Relaxed structures from a DFT study of Pt on Si's site next to Zn on Si's site in Si (Fd-3m)

They can include metastable forms and reference structures, such as a clean host or a free molecule. Learned potentials proposed many of the starting structures, and made any amorphous part.

A periodic cell (PtSi214Zn, charge -1, net moment 1 μB), relaxed in HSE06:
216
Lattice="16.3327 0 0 0 0 16.3327 0 -16.3327 0" pbc="T T T"
Si 11.56 -15.611 0.628
Si 0.68 -15.65 0.679
Si 6.109 -15.633 0.684
Si 3.399 -12.921 0.679
Si 8.843 -12.923 0.677
Si 14.292 -12.923 0.675
Si 0.691 -10.208 0.681
Si 6.126 -10.197 0.682
Si 11.569 -10.202 0.682
Si 3.406 -7.475 0.685
Si 8.857 -7.458 0.695
Si 14.309 -7.5 0.689
Si 0.666 -4.753 0.691
Si 6.153 -4.75 0.694
Si 11.659 -4.754 0.689
Si 3.405 -2.04 0.684
Si 8.844 -1.959 0.66
Si 14.264 -2.029 0.684
Zn 10.075 -3.507 1.941
Si 4.751 -14.28 2.04
Si 10.209 -14.285 2.028
Si 15.645 -14.294 2.036
Si 2.038 -11.572 2.042
Si 7.484 -11.564 2.041
Si 12.931 -11.566 2.04
Si 15.666 -8.856 2.043
Si 4.755 -8.849 2.047
Si 10.209 -8.84 2.045
Si 2.037 -6.117 2.045
Si 12.954 -6.143 2.039
Si 4.771 -3.399 2.045
Si 15.623 -3.394 2.049
Si 2.037 -0.682 2.042
Si 7.473 -0.659 2.023
Si 12.862 -0.639 2.01
Si 7.496 -6.116 2.081
Si 3.402 -15.655 3.402
Si 8.878 -15.682 3.383
Si 14.266 -15.661 3.38
Si 0.675 -12.935 3.399
Si 6.134 -12.94 3.4
Si 11.568 -12.93 3.398
Si 3.4 -10.216 3.404
Si 8.846 -10.205 3.403
Si 14.293 -10.208 3.404
Si 0.678 -7.482 3.406
Si 6.118 -7.491 3.402
Si 11.567 -7.478 3.408
Si 3.405 -4.76 3.404
Si 14.26 -4.756 3.414
Pt 11.617 -2.081 3.359
Si 0.669 -2.042 3.402
Si 6.142 -2.044 3.401
Si 8.84 -4.786 3.486
Si 10.281 -0.744 4.706
Si 2.033 -14.3 4.761
Si 7.508 -14.311 4.753
Si 12.931 -14.293 4.755
Si 4.766 -11.58 4.763
Si 10.209 -11.569 4.761
Si 15.652 -11.572 4.762
Si 7.481 -8.85 4.768
Si 2.042 -8.848 4.766
Si 12.928 -8.846 4.762
Si 10.192 -6.157 4.799
Si 4.764 -6.124 4.768
Si 15.643 -6.118 4.768
Si 2.037 -3.402 4.762
Si 7.472 -3.422 4.786
Si 12.857 -3.429 4.804
Si 4.77 -0.688 4.756
Si 15.622 -0.691 4.752
Si 0.662 -15.663 6.113
Si 6.136 -15.661 6.116
Si 11.579 -15.677 6.101
Si 3.401 -12.94 6.12
Si 8.85 -12.937 6.119
Si 14.29 -12.934 6.121
Si 0.682 -10.213 6.124
Si 6.122 -10.215 6.124
Si 11.569 -10.21 6.126
Si 3.403 -7.487 6.126
Si 8.845 -7.513 6.149
Si 14.291 -7.49 6.128
Si 0.679 -4.765 6.127
Si 6.108 -4.76 6.145
Si 8.875 -2.062 6.098
Si 14.265 -2.063 6.116
Si 3.402 -2.042 6.122
Si 11.558 -4.814 6.165
Si 4.769 -14.3 7.477
Si 10.21 -14.309 7.468
Si 15.65 -14.295 7.482
Si 2.045 -11.574 7.484
Si 7.486 -11.576 7.484
Si 12.931 -11.573 7.482
Si 10.206 -8.865 7.503
Si 15.654 -8.852 7.486
Si 4.765 -8.849 7.487
Si 12.934 -6.152 7.514
Si 2.042 -6.126 7.489
Si 7.483 -6.128 7.49
Si 4.751 -3.404 7.497
Si 10.208 -3.416 7.494
Si 15.644 -3.407 7.482
Si 2.033 -0.683 7.477
Si 7.507 -0.691 7.468
Si 12.931 -0.689 7.485
Si 3.401 -15.657 8.836
Si 8.849 -15.658 8.84
Si 14.29 -15.656 8.843
Si 0.681 -12.934 8.843
Si 6.123 -12.935 8.842
Si 11.569 -12.942 8.835
Si 3.403 -10.21 8.847
Si 14.291 -10.212 8.846
Si 0.68 -7.488 8.849
Si 0.675 -2.045 8.841
Si 6.133 -2.045 8.838
Si 11.568 -2.047 8.848
Si 8.844 -10.219 8.854
Si 6.125 -7.487 8.852
Si 11.566 -7.504 8.865
Si 3.399 -4.765 8.856
Si 8.842 -4.768 8.855
Si 14.292 -4.769 8.853
Si 2.045 -14.293 10.203
Si 7.486 -14.293 10.201
Si 12.931 -14.294 10.204
Si 4.766 -11.569 10.208
Si 10.21 -11.576 10.201
Si 15.655 -11.571 10.206
Si 12.933 -8.855 10.216
Si 2.044 -8.846 10.21
Si 7.489 -8.846 10.213
Si 4.767 -6.124 10.215
Si 10.208 -6.126 10.215
Si 15.656 -6.125 10.214
Si 2.038 -3.402 10.204
Si 7.484 -3.403 10.213
Si 12.931 -3.404 10.211
Si 4.766 -0.681 10.197
Si 10.208 -0.683 10.208
Si 15.652 -0.681 10.205
Si 0.683 -15.652 11.564
Si 6.122 -15.653 11.562
Si 11.569 -15.651 11.567
Si 3.403 -12.93 11.567
Si 8.844 -12.923 11.558
Si 14.291 -12.93 11.565
Si 0.68 -10.207 11.57
Si 6.125 -10.205 11.572
Si 11.567 -10.21 11.566
Si 3.405 -7.485 11.574
Si 8.846 -7.482 11.579
Si 14.291 -7.485 11.573
Si 0.691 -4.764 11.568
Si 6.126 -4.762 11.58
Si 11.569 -4.762 11.575
Si 3.4 -2.041 11.561
Si 8.846 -2.041 11.572
Si 14.293 -2.04 11.569
Si 4.766 -14.289 12.928
Si 10.206 -14.274 12.912
Si 15.655 -14.291 12.925
Si 2.044 -11.566 12.93
Si 7.489 -11.563 12.931
Si 12.933 -11.56 12.922
Si 4.769 -8.841 12.936
Si 10.213 -8.844 12.933
Si 15.655 -8.843 12.934
Si 2.048 -6.122 12.937
Si 7.497 -6.112 12.949
Si 12.933 -6.122 12.936
Si 4.756 -3.397 12.929
Si 10.209 -3.399 12.937
Si 15.666 -3.401 12.92
Si 2.043 -0.678 12.928
Si 7.481 -0.676 12.927
Si 12.928 -0.681 12.931
Si 3.404 -15.65 14.29
Si 8.845 -15.628 14.265
Si 14.292 -15.648 14.286
Si 0.68 -12.928 14.289
Si 6.125 -12.925 14.29
Si 11.566 -12.911 14.273
Si 3.405 -10.203 14.292
Si 8.846 -10.198 14.296
Si 14.291 -10.203 14.292
Si 0.683 -7.481 14.296
Si 6.129 -7.477 14.3
Si 11.565 -7.477 14.3
Si 3.406 -4.759 14.302
Si 14.31 -4.755 14.277
Si 8.857 -4.749 14.319
Si 0.68 -2.038 14.293
Si 6.119 -2.042 14.287
Si 11.568 -2.036 14.298
Si 7.484 -14.287 15.649
Si 12.935 -14.262 15.623
Si 12.955 -3.404 15.633
Si 10.193 -0.645 15.62
Si 2.042 -14.288 15.651
Si 4.767 -11.562 15.653
Si 10.208 -11.562 15.651
Si 15.656 -11.563 15.651
Si 2.048 -8.84 15.655
Si 7.497 -8.828 15.665
Si 12.932 -8.841 15.655
Si 4.779 -6.109 15.668
Si 10.242 -6.095 15.682
Si 15.651 -6.121 15.655
Si 2.037 -3.399 15.66
Si 7.497 -3.364 15.663
Si 4.764 -0.676 15.653
Si 15.646 -0.676 15.657

A periodic cell (PtSi214Zn), relaxed in HSE06:
216
Lattice="16.3327 0 0 0 0 16.3327 0 -16.3327 0" pbc="T T T"
Si 11.588 -4.783 0.565
Si 0.682 -15.651 0.679
Si 6.15 -15.678 0.678
Si 11.559 -15.667 0.695
Si 3.415 -12.943 0.68
Si 8.848 -12.93 0.681
Si 14.286 -12.934 0.682
Si 0.686 -10.214 0.68
Si 6.123 -10.209 0.679
Si 11.568 -10.205 0.679
Si 3.407 -7.48 0.682
Si 8.845 -7.483 0.679
Si 14.292 -7.487 0.678
Si 0.678 -4.763 0.679
Si 6.139 -4.754 0.695
Si 3.402 -2.043 0.682
Si 14.288 -2.04 0.679
Pt 8.979 -2.173 0.812
Si 4.78 -14.308 2.045
Si 10.21 -14.287 2.044
Si 15.666 -14.277 2.04
Si 2.049 -11.577 2.039
Si 7.486 -11.568 2.041
Si 12.929 -11.566 2.04
Si 4.749 -8.86 2.041
Si 10.206 -8.843 2.039
Si 15.655 -8.85 2.037
Si 7.453 -6.155 2.045
Si 2.039 -6.124 2.04
Si 12.915 -6.11 2.011
Si 4.76 -3.405 2.044
Si 15.648 -3.4 2.039
Si 2.04 -0.681 2.041
Si 7.54 -0.734 1.997
Si 12.96 -0.648 2.045
Zn 10.422 -3.616 2.255
Si 3.403 -15.653 3.401
Si 8.861 -15.666 3.393
Si 14.313 -15.628 3.402
Si 0.686 -12.921 3.403
Si 6.126 -12.93 3.401
Si 11.571 -12.926 3.404
Si 3.394 -10.213 3.403
Si 8.845 -10.205 3.401
Si 14.286 -10.201 3.401
Si 0.673 -7.481 3.401
Si 6.1 -7.507 3.403
Si 11.556 -7.463 3.39
Si 3.398 -4.765 3.404
Si 8.732 -4.782 3.421
Si 14.268 -4.751 3.39
Si 6.139 -2.056 3.393
Si 0.678 -2.04 3.401
Si 11.588 -1.926 3.422
Si 10.177 -6.11 4.749
Si 12.915 -3.372 4.749
Si 2.042 -14.289 4.763
Si 7.482 -14.299 4.753
Si 12.931 -14.286 4.765
Si 4.762 -11.57 4.764
Si 10.206 -11.566 4.762
Si 15.649 -11.563 4.762
Si 2.035 -8.844 4.762
Si 7.482 -8.847 4.764
Si 12.919 -8.831 4.753
Si 4.759 -6.126 4.765
Si 15.636 -6.114 4.753
Si 2.039 -3.401 4.762
Si 7.453 -3.406 4.794
Si 4.771 -0.677 4.753
Si 15.652 -0.677 4.764
Si 10.211 -0.648 4.794
Si 0.682 -15.651 6.125
Si 6.127 -15.654 6.123
Si 11.569 -15.628 6.146
Si 3.403 -12.93 6.126
Si 8.849 -12.934 6.119
Si 14.291 -12.925 6.125
Si 0.677 -10.205 6.124
Si 6.124 -10.21 6.125
Si 11.567 -10.201 6.12
Si 3.398 -7.486 6.125
Si 8.844 -7.487 6.126
Si 14.284 -7.479 6.118
Si 0.673 -4.762 6.12
Si 6.1 -4.764 6.146
Si 11.556 -4.751 6.102
Si 3.407 -2.043 6.119
Si 8.845 -2.04 6.122
Si 14.292 -2.039 6.126
Si 4.765 -14.292 7.486
Si 10.207 -14.277 7.499
Si 15.652 -14.289 7.485
Si 2.04 -11.567 7.485
Si 7.484 -11.573 7.484
Si 12.928 -11.563 7.483
Si 4.762 -8.846 7.485
Si 10.204 -8.849 7.488
Si 15.647 -8.842 7.481
Si 2.035 -6.123 7.483
Si 7.482 -6.125 7.486
Si 12.919 -6.114 7.47
Si 4.749 -3.402 7.499
Si 10.206 -3.4 7.482
Si 15.655 -3.399 7.488
Si 2.045 -0.679 7.484
Si 7.487 -0.682 7.486
Si 12.93 -0.677 7.486
Si 3.405 -15.653 8.849
Si 8.846 -15.651 8.848
Si 14.292 -15.651 8.848
Si 0.68 -12.929 8.846
Si 6.126 -12.932 8.849
Si 3.402 -10.208 8.846
Si 14.29 -10.205 8.844
Si 0.677 -7.485 8.844
Si 6.124 -7.487 8.848
Si 11.567 -7.481 8.84
Si 8.845 -4.763 8.844
Si 14.286 -4.762 8.84
Si 6.123 -2.041 8.848
Si 11.568 -2.04 8.844
Si 11.57 -12.921 8.852
Si 8.846 -10.213 8.852
Si 3.394 -4.764 8.852
Si 0.686 -2.041 8.852
Si 2.041 -14.291 10.208
Si 7.486 -14.294 10.212
Si 12.93 -14.289 10.208
Si 4.763 -11.569 10.208
Si 10.206 -11.577 10.216
Si 15.651 -11.567 10.206
Si 2.04 -8.846 10.206
Si 7.484 -8.845 10.212
Si 12.928 -8.844 10.202
Si 4.762 -6.125 10.209
Si 10.206 -6.124 10.205
Si 15.649 -6.123 10.202
Si 2.049 -3.401 10.216
Si 7.486 -3.402 10.207
Si 12.929 -3.401 10.205
Si 4.766 -0.681 10.212
Si 10.207 -0.681 10.207
Si 15.651 -0.679 10.212
Si 0.683 -15.653 11.571
Si 6.126 -15.653 11.573
Si 11.568 -15.653 11.569
Si 3.403 -12.93 11.569
Si 8.846 -12.942 11.581
Si 14.292 -12.93 11.569
Si 0.68 -10.208 11.568
Si 6.126 -10.21 11.571
Si 11.57 -10.213 11.56
Si 3.403 -7.487 11.569
Si 8.848 -7.48 11.573
Si 14.291 -7.486 11.564
Si 0.686 -4.764 11.56
Si 6.126 -4.762 11.569
Si 11.571 -4.765 11.564
Si 3.415 -2.041 11.581
Si 8.848 -2.043 11.569
Si 14.286 -2.043 11.573
Si 4.765 -14.292 12.931
Si 10.211 -14.307 12.946
Si 15.652 -14.292 12.931
Si 2.041 -11.569 12.93
Si 7.486 -11.573 12.933
Si 12.93 -11.57 12.928
Si 10.207 -8.86 12.916
Si 4.765 -8.847 12.931
Si 15.652 -8.846 12.928
Si 2.042 -6.125 12.928
Si 7.482 -6.114 12.938
Si 12.931 -6.126 12.925
Si 4.78 -3.406 12.946
Si 10.21 -3.405 12.926
Si 15.666 -3.402 12.915
Si 2.046 -0.681 12.933
Si 7.489 -0.683 12.932
Si 12.919 -0.677 12.938
Si 3.407 -15.653 14.292
Si 8.844 -15.678 14.316
Si 14.289 -15.654 14.293
Si 0.683 -12.932 14.292
Si 6.126 -12.934 14.292
Si 11.568 -12.93 14.292
Si 3.405 -10.21 14.292
Si 8.846 -10.209 14.289
Si 14.292 -10.21 14.29
Si 0.682 -7.487 14.29
Si 6.127 -7.484 14.293
Si 11.569 -7.507 14.266
Si 3.403 -4.762 14.292
Si 8.861 -4.754 14.305
Si 14.313 -4.764 14.266
Si 11.559 -2.056 14.305
Si 0.682 -2.041 14.29
Si 6.15 -2.039 14.316
Si 12.919 -14.299 15.649
Si 12.93 -8.847 15.648
Si 10.211 -6.155 15.619
Si 4.771 -6.114 15.649
Si 15.653 -6.125 15.648
Si 12.96 -3.406 15.619
Si 2.046 -14.294 15.652
Si 7.489 -14.294 15.655
Si 4.766 -11.573 15.652
Si 10.207 -11.568 15.652
Si 15.651 -11.573 15.65
Si 2.045 -8.845 15.65
Si 7.487 -8.847 15.653
Si 2.04 -3.402 15.652
Si 7.54 -3.358 15.706
Si 4.766 -0.684 15.655
Si 10.163 -0.734 15.706
Si 15.652 -0.682 15.653

A periodic cell (PtSi214Zn, charge -1, net moment 1 μB), relaxed in HSE06:
216
Lattice="16.3327 0 0 0 0 16.3327 0 -16.3327 0" pbc="T T T"
Si 11.561 -4.755 0.592
Pt 8.89 -2.083 0.631
Si 0.684 -15.652 0.681
Si 6.15 -15.678 0.672
Si 11.622 -15.612 0.691
Si 3.415 -12.943 0.681
Si 8.853 -12.931 0.682
Si 14.31 -12.912 0.684
Si 0.684 -10.212 0.683
Si 6.125 -10.211 0.681
Si 11.569 -10.203 0.682
Si 3.385 -7.505 0.685
Si 8.843 -7.48 0.683
Si 14.283 -7.478 0.685
Si 0.676 -4.763 0.682
Si 6.085 -4.817 0.692
Si 3.403 -2.048 0.683
Si 14.285 -2.037 0.683
Si 4.782 -14.31 2.04
Si 10.223 -14.286 2.041
Si 15.672 -14.275 2.044
Si 2.05 -11.577 2.04
Si 7.49 -11.57 2.042
Si 12.933 -11.563 2.042
Si 4.748 -8.866 2.044
Si 10.205 -8.841 2.041
Si 15.651 -8.845 2.038
Si 2.035 -6.128 2.042
Si 12.901 -6.096 2.009
Si 4.757 -3.418 2.042
Si 15.646 -3.4 2.041
Si 2.043 -0.684 2.042
Si 7.546 -0.744 1.969
Si 7.452 -6.158 2.058
Si 12.963 -0.646 2.057
Zn 10.31 -3.505 2.174
Si 3.41 -15.66 3.401
Si 8.869 -15.683 3.372
Si 14.319 -15.629 3.405
Si 0.692 -12.924 3.406
Si 6.132 -12.938 3.4
Si 11.574 -12.923 3.407
Si 3.397 -10.22 3.406
Si 8.847 -10.206 3.404
Si 14.288 -10.199 3.404
Si 0.671 -7.483 3.404
Si 6.101 -7.514 3.405
Si 11.555 -7.459 3.393
Si 3.395 -4.769 3.408
Si 8.766 -4.787 3.408
Si 14.265 -4.75 3.393
Si 6.153 -2.064 3.374
Si 0.678 -2.042 3.404
Si 11.592 -1.961 3.408
Si 7.497 -14.312 4.742
Si 4.784 -0.692 4.743
Si 2.05 -14.294 4.764
Si 12.934 -14.288 4.766
Si 4.767 -11.578 4.764
Si 10.21 -11.565 4.766
Si 15.652 -11.565 4.762
Si 7.483 -8.851 4.77
Si 2.037 -8.847 4.762
Si 12.919 -8.829 4.754
Si 4.761 -6.129 4.767
Si 10.17 -6.116 4.754
Si 15.634 -6.114 4.754
Si 2.037 -3.404 4.767
Si 7.465 -3.423 4.778
Si 12.921 -3.365 4.754
Si 10.228 -0.66 4.777
Si 15.656 -0.677 4.77
Si 0.689 -15.654 6.128
Si 6.135 -15.663 6.114
Si 11.566 -15.634 6.141
Si 3.408 -12.936 6.128
Si 8.851 -12.941 6.116
Si 14.293 -12.926 6.125
Si 0.679 -10.207 6.125
Si 6.126 -10.217 6.128
Si 11.568 -10.198 6.124
Si 3.399 -7.488 6.125
Si 8.848 -7.492 6.132
Si 14.283 -7.478 6.121
Si 0.67 -4.763 6.124
Si 6.106 -4.761 6.141
Si 11.556 -4.751 6.097
Si 3.413 -2.046 6.117
Si 8.85 -2.045 6.108
Si 14.297 -2.043 6.132
Si 4.774 -14.301 7.481
Si 10.211 -14.281 7.499
Si 15.655 -14.291 7.485
Si 2.043 -11.571 7.484
Si 7.488 -11.581 7.484
Si 12.931 -11.563 7.483
Si 4.763 -8.85 7.485
Si 10.204 -8.85 7.495
Si 15.648 -8.842 7.481
Si 2.035 -6.125 7.483
Si 7.483 -6.125 7.486
Si 12.916 -6.11 7.471
Si 4.753 -3.405 7.499
Si 10.206 -3.401 7.479
Si 15.655 -3.398 7.495
Si 2.054 -0.683 7.484
Si 7.494 -0.689 7.48
Si 12.93 -0.678 7.486
Si 3.414 -15.658 8.849
Si 8.848 -15.656 8.848
Si 14.293 -15.652 8.847
Si 0.683 -12.931 8.847
Si 6.13 -12.942 8.849
Si 3.403 -10.211 8.847
Si 14.291 -10.204 8.845
Si 0.676 -7.486 8.845
Si 6.124 -7.488 8.847
Si 11.566 -7.476 8.845
Si 8.846 -4.761 8.846
Si 14.281 -4.76 8.845
Si 6.128 -2.043 8.848
Si 11.567 -2.041 8.846
Si 11.571 -12.922 8.851
Si 8.847 -10.217 8.85
Si 3.394 -4.766 8.851
Si 0.69 -2.042 8.85
Si 2.048 -14.294 10.205
Si 7.49 -14.301 10.217
Si 12.933 -14.289 10.208
Si 4.767 -11.575 10.205
Si 10.208 -11.574 10.212
Si 15.653 -11.568 10.206
Si 2.04 -8.848 10.206
Si 7.485 -8.849 10.208
Si 12.928 -8.841 10.202
Si 4.762 -6.127 10.208
Si 10.205 -6.118 10.214
Si 15.646 -6.123 10.202
Si 2.046 -3.403 10.212
Si 7.488 -3.403 10.213
Si 12.923 -3.4 10.214
Si 4.774 -0.684 10.217
Si 10.208 -0.683 10.213
Si 15.655 -0.68 10.208
Si 0.687 -15.654 11.568
Si 6.137 -15.665 11.589
Si 11.572 -15.651 11.57
Si 3.408 -12.935 11.569
Si 8.852 -12.937 11.575
Si 14.294 -12.929 11.57
Si 0.681 -10.208 11.57
Si 6.126 -10.214 11.568
Si 11.57 -10.21 11.56
Si 3.402 -7.489 11.57
Si 8.844 -7.484 11.572
Si 14.287 -7.482 11.567
Si 0.682 -4.765 11.56
Si 6.124 -4.766 11.571
Si 11.56 -4.755 11.584
Si 3.409 -2.046 11.575
Si 8.849 -2.044 11.581
Si 14.29 -2.039 11.571
Si 4.769 -14.296 12.933
Si 10.214 -14.295 12.938
Si 15.658 -14.292 12.928
Si 2.045 -11.572 12.928
Si 7.488 -11.574 12.931
Si 12.932 -11.564 12.927
Si 4.765 -8.853 12.929
Si 10.207 -8.858 12.917
Si 15.65 -8.844 12.928
Si 2.036 -6.127 12.927
Si 7.483 -6.12 12.939
Si 12.928 -6.122 12.932
Si 4.768 -3.408 12.939
Si 15.663 -3.402 12.917
Si 2.046 -0.683 12.931
Si 12.926 -0.677 12.938
Si 10.201 -3.395 12.96
Si 7.498 -0.693 12.961
Si 3.408 -15.657 14.293
Si 8.87 -15.662 14.317
Si 14.297 -15.649 14.292
Si 0.685 -12.931 14.292
Si 6.13 -12.935 14.293
Si 11.576 -12.925 14.291
Si 3.404 -10.213 14.292
Si 8.847 -10.209 14.29
Si 14.292 -10.204 14.292
Si 0.677 -7.486 14.292
Si 6.122 -7.491 14.292
Si 11.561 -7.501 14.274
Si 3.397 -4.77 14.291
Si 8.836 -4.758 14.322
Si 14.306 -4.756 14.273
Si 6.135 -2.064 14.317
Si 0.682 -2.042 14.29
Si 11.565 -2.03 14.32
Si 12.96 -14.263 15.649
Si 15.661 -11.561 15.65
Si 2.034 -8.856 15.65
Si 4.736 -6.154 15.649
Si 10.211 -6.144 15.629
Si 12.95 -3.406 15.629
Si 2.047 -14.295 15.652
Si 7.495 -14.294 15.652
Si 4.768 -11.575 15.652
Si 10.211 -11.567 15.652
Si 7.488 -8.847 15.655
Si 12.928 -8.842 15.651
Si 15.647 -6.123 15.65
Si 2.039 -3.405 15.652
Si 7.445 -3.432 15.725
Si 4.766 -0.69 15.652
Si 15.652 -0.683 15.655
Si 10.24 -0.64 15.722
